Relaxed structures from a DFT study of Ti(CH3CH(CH3)O)4 adsorbed on Si-terminated C49-TiSi2(021) (axes a < c < b)

They can include metastable forms and reference structures, such as a clean host or a free molecule. Learned potentials proposed many of the starting structures, and made any amorphous part.

A slab (C12H28O4Si84Ti43), relaxed in rev-vdW-DF2 with the first 70 atoms held:
171
Lattice="14.5656 0 0 -6.4782 13.0456 0 0 0 27.5" pbc="T T F"
Si 7.088 1.365 6
Si 4.082 3.228 6
Si 1.076 5.092 6
Si -1.93 6.956 6
Si 9.629 8.819 6
Si 6.623 10.683 6
Si 3.616 12.547 6
Si 0.186 0.299 6.371
Si 11.745 2.163 6.371
Si 8.739 4.027 6.371
Si 5.732 5.89 6.371
Si 2.726 7.754 6.371
Si -0.28 9.618 6.371
Si -3.286 11.481 6.371
Ti 4.557 0.638 7.026
Ti 1.551 2.502 7.026
Ti -1.455 4.365 7.026
Ti 10.104 6.229 7.026
Ti 7.098 8.092 7.026
Ti 4.091 9.956 7.026
Ti 1.085 11.82 7.026
Ti 9.312 1.595 7.299
Ti 6.306 3.459 7.299
Ti 3.3 5.322 7.299
Ti 0.293 7.186 7.299
Ti -2.713 9.05 7.299
Ti 8.846 10.913 7.299
Ti 5.84 12.777 7.299
Si 2.124 0.07 7.954
Si -0.882 1.933 7.954
Si 10.677 3.797 7.954
Si 7.671 5.661 7.954
Si 4.665 7.524 7.954
Si 1.658 9.388 7.954
Si -1.348 11.252 7.954
Si 6.78 0.868 8.325
Si 3.774 2.732 8.325
Si 0.768 4.595 8.325
Si -2.238 6.459 8.325
Si 9.321 8.323 8.325
Si 6.315 10.186 8.325
Si 3.309 12.05 8.325
Si 10.971 0.914 9.162
Si 7.964 2.778 9.162
Si 4.958 4.641 9.162
Si 1.952 6.505 9.162
Si -1.054 8.369 9.162
Si -4.061 10.232 9.162
Si 7.499 12.096 9.162
Si 1.062 1.712 9.533
Si 12.621 3.576 9.533
Si 9.615 5.44 9.533
Si 6.608 7.303 9.533
Si 3.602 9.167 9.533
Si 0.596 11.031 9.533
Si -2.41 12.894 9.533
Ti 8.439 0.187 10.188
Ti 5.433 2.051 10.188
Ti 2.427 3.915 10.188
Ti -0.579 5.778 10.188
Ti -3.586 7.642 10.188
Ti 7.974 9.506 10.188
Ti 4.967 11.369 10.188
Ti 13.194 1.145 10.46
Ti 10.188 3.008 10.46
Ti 7.182 4.872 10.46
Ti 4.176 6.736 10.46
Ti 1.169 8.599 10.46
Ti -1.837 10.463 10.46
Ti -4.843 12.326 10.46
Si 2.995 1.482 11.145
Si -0.009 3.338 11.141
Si 11.543 5.2 11.14
Si 8.546 7.067 11.132
Si 5.534 8.932 11.142
Si 2.529 10.8 11.146
Si -0.471 12.652 11.136
Si 10.638 0.376 11.517
Si 7.645 2.244 11.503
Si 4.649 4.144 11.488
Si 1.613 5.977 11.513
Si -1.39 7.828 11.518
Si -4.401 9.68 11.521
Si 7.158 11.547 11.52
Si 0.251 0.414 12.313
Si 11.825 2.293 12.313
Si 8.817 4.151 12.31
Si 5.824 6.026 12.325
Si 2.802 7.891 12.322
Si -0.208 9.74 12.323
Si -3.209 11.588 12.311
Si 4.978 1.269 12.806
Si -1.061 5.029 12.82
Si 10.511 6.889 12.81
Si 7.504 8.745 12.811
Si 4.5 10.617 12.825
Si 1.501 12.493 12.827
Si 1.933 3.161 12.873
Ti 9.361 1.665 13.313
Ti 6.374 3.526 13.313
Ti 3.33 5.41 13.312
Ti 0.324 7.251 13.34
Ti -2.674 9.109 13.336
Ti 8.881 10.96 13.34
Ti 5.875 12.838 13.339
Ti 2.484 0.64 13.541
Ti -0.512 2.537 13.611
Ti 11.003 4.401 13.617
Ti 8.067 6.249 13.577
Ti 5.046 8.11 13.621
Ti 2.031 10.002 13.611
Ti -0.97 11.87 13.611
Si 3.999 2.992 14.211
Si 6.87 1.054 14.35
Si 0.809 4.738 14.362
Si -2.194 6.56 14.369
Si 9.378 8.421 14.356
Si 6.387 10.275 14.365
Si 3.374 12.173 14.371
Si 0.117 0.179 14.625
Si 11.666 2.057 14.621
Si 5.698 5.722 14.647
Si 2.655 7.648 14.636
Si -0.347 9.513 14.638
Si -3.351 11.368 14.622
Si 8.634 3.935 14.732
O 4.113 2.652 15.929
H 2.106 2.167 15.991
O 8.134 3.538 16.396
Ti 6.094 3.067 16.478
C 2.895 2.371 16.741
H -0.682 12.328 16.797
H 2.454 4.487 16.9
H 10.126 5.528 16.861
H 3.441 0.288 16.967
H 10.84 3.177 17.088
H 7.953 0.461 17.285
H 8.476 6.035 17.274
H 4.846 7.048 17.324
O 5.701 4.532 17.44
C 2.513 3.596 17.541
C 3.124 1.139 17.587
O 6.381 1.729 17.632
C 8.872 3.916 17.619
C 9.303 5.375 17.574
H 9.746 1.924 17.732
C 10.049 2.976 17.825
C -0.267 12.363 17.815
C 7.099 0.54 17.988
H 1.519 3.435 17.989
H 0.328 11.45 17.968
H 2.18 0.869 18.084
H 3.236 3.776 18.347
H 3.688 6.141 18.335
C 4.704 6.558 18.298
H 3.889 1.325 18.355
H 8.136 3.767 18.424
C 5.752 5.472 18.511
H 6.751 5.943 18.471
H -1.094 12.372 18.54
H 9.653 5.679 18.573
H 10.473 3.133 18.829
H 4.797 7.322 19.085
C 7.602 0.685 19.419
H 8.227 1.58 19.537
H 1.723 12.852 19.698
C 5.605 4.746 19.845
H 6.342 3.936 19.936
H 4.601 4.309 19.947
H 6.75 0.76 20.112
H 5.758 5.452 20.674

A slab (C12H28O4Si84Ti43), relaxed in rev-vdW-DF2 with the first 70 atoms held:
171
Lattice="14.5656 0 0 -6.4782 13.0456 0 0 0 27.5" pbc="T T F"
Si 7.088 1.365 6
Si 4.082 3.228 6
Si 1.076 5.092 6
Si -1.93 6.956 6
Si 9.629 8.819 6
Si 6.623 10.683 6
Si 3.616 12.547 6
Si 0.186 0.299 6.371
Si 11.745 2.163 6.371
Si 8.739 4.027 6.371
Si 5.732 5.89 6.371
Si 2.726 7.754 6.371
Si -0.28 9.618 6.371
Si -3.286 11.481 6.371
Ti 4.557 0.638 7.026
Ti 1.551 2.502 7.026
Ti -1.455 4.365 7.026
Ti 10.104 6.229 7.026
Ti 7.098 8.092 7.026
Ti 4.091 9.956 7.026
Ti 1.085 11.82 7.026
Ti 9.312 1.595 7.299
Ti 6.306 3.459 7.299
Ti 3.3 5.322 7.299
Ti 0.293 7.186 7.299
Ti -2.713 9.05 7.299
Ti 8.846 10.913 7.299
Ti 5.84 12.777 7.299
Si 2.124 0.07 7.954
Si -0.882 1.933 7.954
Si 10.677 3.797 7.954
Si 7.671 5.661 7.954
Si 4.665 7.524 7.954
Si 1.658 9.388 7.954
Si -1.348 11.252 7.954
Si 6.78 0.868 8.325
Si 3.774 2.732 8.325
Si 0.768 4.595 8.325
Si -2.238 6.459 8.325
Si 9.321 8.323 8.325
Si 6.315 10.186 8.325
Si 3.309 12.05 8.325
Si 10.971 0.914 9.162
Si 7.964 2.778 9.162
Si 4.958 4.641 9.162
Si 1.952 6.505 9.162
Si -1.054 8.369 9.162
Si -4.061 10.232 9.162
Si 7.499 12.096 9.162
Si 1.062 1.712 9.533
Si 12.621 3.576 9.533
Si 9.615 5.44 9.533
Si 6.608 7.303 9.533
Si 3.602 9.167 9.533
Si 0.596 11.031 9.533
Si -2.41 12.894 9.533
Ti 8.439 0.187 10.188
Ti 5.433 2.051 10.188
Ti 2.427 3.915 10.188
Ti -0.579 5.778 10.188
Ti -3.586 7.642 10.188
Ti 7.974 9.506 10.188
Ti 4.967 11.369 10.188
Ti 13.194 1.145 10.46
Ti 10.188 3.008 10.46
Ti 7.182 4.872 10.46
Ti 4.176 6.736 10.46
Ti 1.169 8.599 10.46
Ti -1.837 10.463 10.46
Ti -4.843 12.326 10.46
Si 2.998 1.475 11.133
Si -0.012 3.339 11.141
Si 11.547 5.209 11.144
Si 8.547 7.061 11.137
Si 5.534 8.935 11.144
Si 2.532 10.793 11.142
Si -0.483 12.656 11.139
Si 10.63 0.388 11.512
Si 7.629 2.238 11.518
Si 4.618 4.09 11.521
Si 1.612 5.955 11.519
Si -1.387 7.83 11.516
Si -4.378 9.699 11.501
Si 7.19 11.599 11.486
Si 0.276 0.433 12.332
Si 11.821 2.3 12.322
Si 8.811 4.151 12.325
Si 5.809 5.998 12.313
Si 2.791 7.868 12.313
Si -0.201 9.747 12.316
Si -3.206 11.607 12.307
Si 4.964 1.297 12.811
Si 1.957 3.152 12.811
Si -1.043 5.02 12.814
Si 10.519 6.905 12.834
Si 7.515 8.727 12.805
Si 1.475 12.485 12.815
Si 4.477 10.614 12.877
Ti 9.342 1.661 13.342
Ti 6.345 3.519 13.338
Ti 3.334 5.369 13.341
Ti 0.328 7.245 13.336
Ti -2.663 9.121 13.311
Ti 8.918 10.98 13.304
Ti 5.868 12.867 13.31
Ti 5.024 8.096 13.542
Ti 2.519 0.654 13.581
Ti -0.501 2.519 13.622
Ti 11.052 4.413 13.609
Ti 8.048 6.281 13.617
Ti 2.027 9.993 13.611
Ti -1.022 11.855 13.618
Si 6.555 10.464 14.211
Si 9.402 8.518 14.345
Si 6.822 0.968 14.371
Si 3.831 2.832 14.356
Si 0.839 4.684 14.364
Si -2.155 6.572 14.354
Si 3.342 12.196 14.352
Si 11.674 2.06 14.638
Si 8.672 3.926 14.642
Si 5.668 5.778 14.626
Si 2.655 7.633 14.625
Si -0.361 9.509 14.625
Si 0.139 0.121 14.655
Si -3.389 11.38 14.728
H 4.673 9.554 15.928
O 6.663 10.105 15.923
O -3.897 10.981 16.401
Ti 8.655 10.453 16.523
C 5.429 9.806 16.699
H 4.19 0.257 16.817
H 4.919 11.913 16.787
H -3.422 7.929 16.857
H 8.785 7.103 17.023
H 6.084 7.767 17.023
H -1.155 11.122 17.001
H 2.477 0.452 17.243
C 4.975 11.038 17.451
C -3.062 13.011 17.542
C 5.663 8.61 17.591
O 8.879 9.058 17.62
C -3.205 11.497 17.607
O 8.257 11.854 17.573
H -0.518 1.361 17.661
H -1.966 9.712 17.738
C 10.744 7.542 17.806
C -1.864 10.804 17.779
H 11.022 6.48 17.879
C 9.231 7.688 17.854
H 3.968 10.86 17.859
H 4.7 8.29 18.018
H 5.658 11.258 18.28
H 12.731 0.442 18.436
H 6.344 8.868 18.414
H -3.874 11.208 18.433
H 3.713 0.346 18.532
C 13.768 0.785 18.556
H -3.359 8.087 18.644
H -1.44 11.081 18.757
C 8.24 12.656 18.752
H 1.175 0.014 18.874
C 8.661 7.228 19.189
H 7.566 7.284 19.208
H 13.815 1.454 19.428
H 8.952 6.183 19.37
H 6.886 11.427 19.942
H 9.062 7.845 20.008
H 8.595 10.928 20.019
C 7.922 11.796 19.971
H 8.048 12.389 20.889

A slab (C12H28O4Si84Ti43), relaxed in rev-vdW-DF2 with the first 70 atoms held:
171
Lattice="14.5656 0 0 -6.4782 13.0456 0 0 0 27.5" pbc="T T F"
Si 7.088 1.365 6
Si 4.082 3.228 6
Si 1.076 5.092 6
Si -1.93 6.956 6
Si 9.629 8.819 6
Si 6.623 10.683 6
Si 3.616 12.547 6
Si 0.186 0.299 6.371
Si 11.745 2.163 6.371
Si 8.739 4.027 6.371
Si 5.732 5.89 6.371
Si 2.726 7.754 6.371
Si -0.28 9.618 6.371
Si -3.286 11.481 6.371
Ti 4.557 0.638 7.026
Ti 1.551 2.502 7.026
Ti -1.455 4.365 7.026
Ti 10.104 6.229 7.026
Ti 7.098 8.092 7.026
Ti 4.091 9.956 7.026
Ti 1.085 11.82 7.026
Ti 9.312 1.595 7.299
Ti 6.306 3.459 7.299
Ti 3.3 5.322 7.299
Ti 0.293 7.186 7.299
Ti -2.713 9.05 7.299
Ti 8.846 10.913 7.299
Ti 5.84 12.777 7.299
Si 2.124 0.07 7.954
Si -0.882 1.933 7.954
Si 10.677 3.797 7.954
Si 7.671 5.661 7.954
Si 4.665 7.524 7.954
Si 1.658 9.388 7.954
Si -1.348 11.252 7.954
Si 6.78 0.868 8.325
Si 3.774 2.732 8.325
Si 0.768 4.595 8.325
Si -2.238 6.459 8.325
Si 9.321 8.323 8.325
Si 6.315 10.186 8.325
Si 3.309 12.05 8.325
Si 10.971 0.914 9.162
Si 7.964 2.778 9.162
Si 4.958 4.641 9.162
Si 1.952 6.505 9.162
Si -1.054 8.369 9.162
Si -4.061 10.232 9.162
Si 7.499 12.096 9.162
Si 1.062 1.712 9.533
Si 12.621 3.576 9.533
Si 9.615 5.44 9.533
Si 6.608 7.303 9.533
Si 3.602 9.167 9.533
Si 0.596 11.031 9.533
Si -2.41 12.894 9.533
Ti 8.439 0.187 10.188
Ti 5.433 2.051 10.188
Ti 2.427 3.915 10.188
Ti -0.579 5.778 10.188
Ti -3.586 7.642 10.188
Ti 7.974 9.506 10.188
Ti 4.967 11.369 10.188
Ti 13.194 1.145 10.46
Ti 10.188 3.008 10.46
Ti 7.182 4.872 10.46
Ti 4.176 6.736 10.46
Ti 1.169 8.599 10.46
Ti -1.837 10.463 10.46
Ti -4.843 12.326 10.46
Si -0.011 3.34 11.143
Si 11.553 5.204 11.143
Si 8.543 7.066 11.141
Si 5.535 8.934 11.13
Si 2.532 10.789 11.132
Si -0.483 12.665 11.145
Si 3.003 1.479 11.172
Si 10.634 0.373 11.515
Si 7.639 2.24 11.514
Si 4.642 4.138 11.494
Si 1.616 5.98 11.502
Si -1.39 7.829 11.512
Si -4.399 9.69 11.517
Si 7.162 11.551 11.518
Si 0.258 0.422 12.313
Si 11.822 2.283 12.323
Si 8.824 4.155 12.323
Si 5.807 6.028 12.326
Si 2.804 7.887 12.292
Si -0.201 9.743 12.315
Si -3.208 11.601 12.309
Si 1.949 3.157 12.844
Si -1.041 5.035 12.827
Si 10.506 6.889 12.816
Si 7.5 8.749 12.809
Si 4.504 10.617 12.806
Si 1.512 12.46 12.796
Si 4.971 1.276 12.91
Ti 9.357 1.651 13.338
Ti 6.364 3.523 13.32
Ti 3.321 5.423 13.321
Ti 0.329 7.259 13.301
Ti -2.672 9.099 13.327
Ti 8.874 10.966 13.344
Ti 5.87 12.84 13.326
Ti 2.478 0.641 13.603
Ti -0.5 2.545 13.617
Ti 11.056 4.407 13.607
Ti 8.022 6.262 13.62
Ti 5.017 8.141 13.576
Ti 2.059 9.954 13.601
Ti -0.963 11.844 13.607
Si 6.925 0.955 14.333
Si 3.915 3.053 14.309
Si 0.888 4.756 14.347
Si -2.173 6.58 14.357
Si 9.364 8.425 14.364
Si 6.374 10.278 14.359
Si 3.376 12.136 14.365
Si 0.077 0.184 14.615
Si 11.68 2.059 14.639
Si 8.673 3.917 14.638
Si 5.591 5.771 14.64
Si -0.33 9.492 14.627
Si -3.347 11.321 14.61
Si 2.683 7.649 14.692
O 3.579 3.221 16.03
H 2.975 0.532 16.087
O 2.4 7.181 16.38
H 5.369 1.053 16.502
Ti 2.952 5.201 16.491
H 1.903 9.143 16.742
H 1.671 1.532 16.816
H -0.804 5.378 16.839
C 2.689 1.153 16.961
H 0.337 3.159 16.965
H 6.442 7.136 17.139
C 3.691 2.267 17.151
C 5.107 1.753 17.309
H 5.842 2.569 17.309
H 6.28 4.637 17.435
C 2.131 8.256 17.363
O 4.415 5.465 17.498
H 0.048 7.696 17.526
H 4.229 8.754 17.532
O 1.638 4.617 17.576
H 2.698 0.467 17.824
C 0.434 3.878 17.805
H -1.697 4.194 17.812
C -0.778 4.798 17.772
H 3.411 2.875 18.024
C 5.705 5.322 18.09
C 6.433 6.662 18.131
C 0.912 7.885 18.178
C 3.372 8.529 18.184
H 5.189 1.209 18.263
H 7.477 6.499 18.438
H -0.774 5.489 18.628
H 1.104 6.987 18.783
H 5.96 7.345 18.85
H 3.621 7.667 18.818
H 3.193 9.402 18.83
H 0.662 8.718 18.853
H 1.421 2.465 19.143
C 0.55 3.133 19.129
H -0.352 2.525 19.296
H 5.043 3.738 19.435
C 5.556 4.709 19.477
H 6.546 4.557 19.931
H 0.646 3.849 19.959
H 4.975 5.381 20.126

A slab (C12H28O4Si84Ti43), relaxed in rev-vdW-DF2 with the first 70 atoms held:
171
Lattice="14.5656 0 0 -6.4782 13.0456 0 0 0 27.5" pbc="T T F"
Si 7.088 1.365 6
Si 4.082 3.228 6
Si 1.076 5.092 6
Si -1.93 6.956 6
Si 9.629 8.819 6
Si 6.623 10.683 6
Si 3.616 12.547 6
Si 0.186 0.299 6.371
Si 11.745 2.163 6.371
Si 8.739 4.027 6.371
Si 5.732 5.89 6.371
Si 2.726 7.754 6.371
Si -0.28 9.618 6.371
Si -3.286 11.481 6.371
Ti 4.557 0.638 7.026
Ti 1.551 2.502 7.026
Ti -1.455 4.365 7.026
Ti 10.104 6.229 7.026
Ti 7.098 8.092 7.026
Ti 4.091 9.956 7.026
Ti 1.085 11.82 7.026
Ti 9.312 1.595 7.299
Ti 6.306 3.459 7.299
Ti 3.3 5.322 7.299
Ti 0.293 7.186 7.299
Ti -2.713 9.05 7.299
Ti 8.846 10.913 7.299
Ti 5.84 12.777 7.299
Si 2.124 0.07 7.954
Si -0.882 1.933 7.954
Si 10.677 3.797 7.954
Si 7.671 5.661 7.954
Si 4.665 7.524 7.954
Si 1.658 9.388 7.954
Si -1.348 11.252 7.954
Si 6.78 0.868 8.325
Si 3.774 2.732 8.325
Si 0.768 4.595 8.325
Si -2.238 6.459 8.325
Si 9.321 8.323 8.325
Si 6.315 10.186 8.325
Si 3.309 12.05 8.325
Si 10.971 0.914 9.162
Si 7.964 2.778 9.162
Si 4.958 4.641 9.162
Si 1.952 6.505 9.162
Si -1.054 8.369 9.162
Si -4.061 10.232 9.162
Si 7.499 12.096 9.162
Si 1.062 1.712 9.533
Si 12.621 3.576 9.533
Si 9.615 5.44 9.533
Si 6.608 7.303 9.533
Si 3.602 9.167 9.533
Si 0.596 11.031 9.533
Si -2.41 12.894 9.533
Ti 8.439 0.187 10.188
Ti 5.433 2.051 10.188
Ti 2.427 3.915 10.188
Ti -0.579 5.778 10.188
Ti -3.586 7.642 10.188
Ti 7.974 9.506 10.188
Ti 4.967 11.369 10.188
Ti 13.194 1.145 10.46
Ti 10.188 3.008 10.46
Ti 7.182 4.872 10.46
Ti 4.176 6.736 10.46
Ti 1.169 8.599 10.46
Ti -1.837 10.463 10.46
Ti -4.843 12.326 10.46
Si 2.999 1.477 11.142
Si -0.01 3.339 11.14
Si 11.549 5.206 11.13
Si 8.545 7.062 11.131
Si 5.53 8.938 11.145
Si -0.478 12.658 11.141
Si 2.537 10.797 11.169
Si 10.655 0.411 11.496
Si 7.63 2.253 11.504
Si 4.623 4.102 11.514
Si 1.614 5.962 11.518
Si -1.392 7.823 11.518
Si -4.398 9.691 11.515
Si 7.171 11.559 11.515
Si 0.27 0.428 12.324
Si 11.821 2.3 12.327
Si 8.819 4.16 12.289
Si 5.812 6.014 12.318
Si 2.805 7.873 12.31
Si -0.21 9.74 12.311
Si -3.21 11.602 12.322
Si 4.97 1.308 12.824
Si 1.953 3.163 12.813
Si -1.051 5.023 12.809
Si 10.517 6.89 12.805
Si 7.526 8.731 12.795
Si 1.481 12.477 12.841
Si 4.505 10.595 12.912
Ti 9.337 1.698 13.327
Ti 6.343 3.531 13.305
Ti 3.341 5.374 13.331
Ti 0.322 7.24 13.342
Ti -2.683 9.113 13.325
Ti 8.891 10.97 13.338
Ti 5.896 12.844 13.325
Ti 2.503 0.68 13.606
Ti -0.529 2.537 13.62
Ti 11.032 4.414 13.573
Ti 8.073 6.226 13.6
Ti 5.051 8.117 13.608
Ti 2.009 9.961 13.594
Ti -0.968 11.864 13.615
Si 6.889 1.026 14.345
Si 6.463 10.272 14.332
Si 3.44 12.369 14.309
Si 3.837 2.853 14.355
Si 0.815 4.7 14.364
Si -2.177 6.555 14.354
Si 9.39 8.407 14.365
Si 0.12 0.191 14.639
Si 5.687 5.763 14.633
Si 2.666 7.606 14.613
Si -0.387 9.504 14.614
Si -3.352 11.378 14.639
Si 11.614 2.056 14.65
Si 8.696 3.916 14.69
O 3.061 12.526 16.02
H 2.339 9.86 16.182
O 8.455 3.478 16.394
H 4.759 10.257 16.448
Ti 8.943 1.477 16.474
H 7.915 5.416 16.809
H 5.276 1.894 16.892
H 10.398 5.239 16.948
H 1.129 10.944 16.937
C 2.133 10.519 17.048
H -0.266 12.618 17.014
H 5.365 11.786 17.125
C 4.593 11.011 17.233
C 3.196 11.589 17.151
H 13.059 2.122 17.413
C 8.376 4.584 17.375
O 10.431 1.704 17.461
O 7.64 0.923 17.577
C 6.386 0.289 17.843
C 5.261 1.313 17.827
C 9.767 4.994 17.816
H 4.29 0.798 17.882
H 2.154 9.866 17.936
H 2.997 12.224 18.03
H 6.452 3.946 18.122
H 4.726 10.514 18.207
H 11.633 0.359 18.421
C 12.58 2.284 18.389
H 10.249 4.192 18.389
C 11.333 1.418 18.527
H 12.332 3.352 18.476
C 7.455 4.175 18.504
H 9.697 5.89 18.451
H 5.345 2 18.682
H 7.841 3.292 19.034
H 13.302 2.026 19.178
H 7.373 5.006 19.221
H 0.813 11.863 19.173
C -0.005 12.596 19.172
H -0.946 12.06 19.365
H 9.699 0.988 19.894
C 10.619 1.59 19.864
H 6.641 0.265 19.993
H 10.349 2.643 20.03
H 11.275 1.268 20.686
